Y4ZrTa3As4 (C2/m)

This crystal was built from YZrAs (I4/mmm; itself a constructed crystal) by replacing 75% of the Zr by Ta in an ordered pattern.

Structure relaxed by r2SCAN in our DFT code. Relaxed separately: PBEsol (our DFT code) and the machine-learned potential PET-OMat-S.

Computing times, on virtual CPUs of a shared AMD EPYC server
Method | k-points | One run
r2SCAN (our DFT code) | 5×5×5 | 97 s on 1 CPU
PBEsol (our DFT code) | 5×5×5 | 61 s on 1 CPU
LAK (VASP) | 5×5×5 | not given
PET-OMat-S | n/a | under 1 s on 1 CPU
One run is the wall time to compute the 12-atom cell from scratch, at fixed geometry with those k-points, plus any analysis of its bands, orbitals and charges, which differs between methods.

The density of states is a broadened average over interpolated bands, and can be 20% or more from the value at the Fermi level itself.

Property | r2SCAN | PBEsol | PET-OMat-S
Formation energy (eV/atom) | −0.988 | −0.925 | −0.858
Volume per atom (Å³) | 20.86 | 20.22 | 20.94
Bulk modulus (GPa) | n/a | 117 | 106
Density of states within 0.4 eV of E_F (states/eV per atom) | 0.63 | 0.68 | n/a
Shear modulus (GPa) | n/a | 61 | 57
Debye temperature from elasticity (K) | n/a | 321 | 311

It has no band gap in r2SCAN, and the states at the Fermi level are mainly Y d and Ta d.

At 0 K, PET-OMat-S finds no imaginary vibration in a supercell of 48 atoms.

{"space_group": "C2/m (No. 12)", "abc_angstrom": [5.682, 15.513, 5.68], "angles": [90, 91.38, 90], "sites": [["As", "8j", 0.2468, 0.3725, 0.2528], ["Y", "8j", 0.251, 0.1757, 0.2514], ["Ta", "2b", 0, 0.5, 0], ["Ta", "2c", 0, 0, 0.5], ["Ta", "2d", 0, 0.5, 0.5], ["Zr", "2a", 0, 0, 0]]}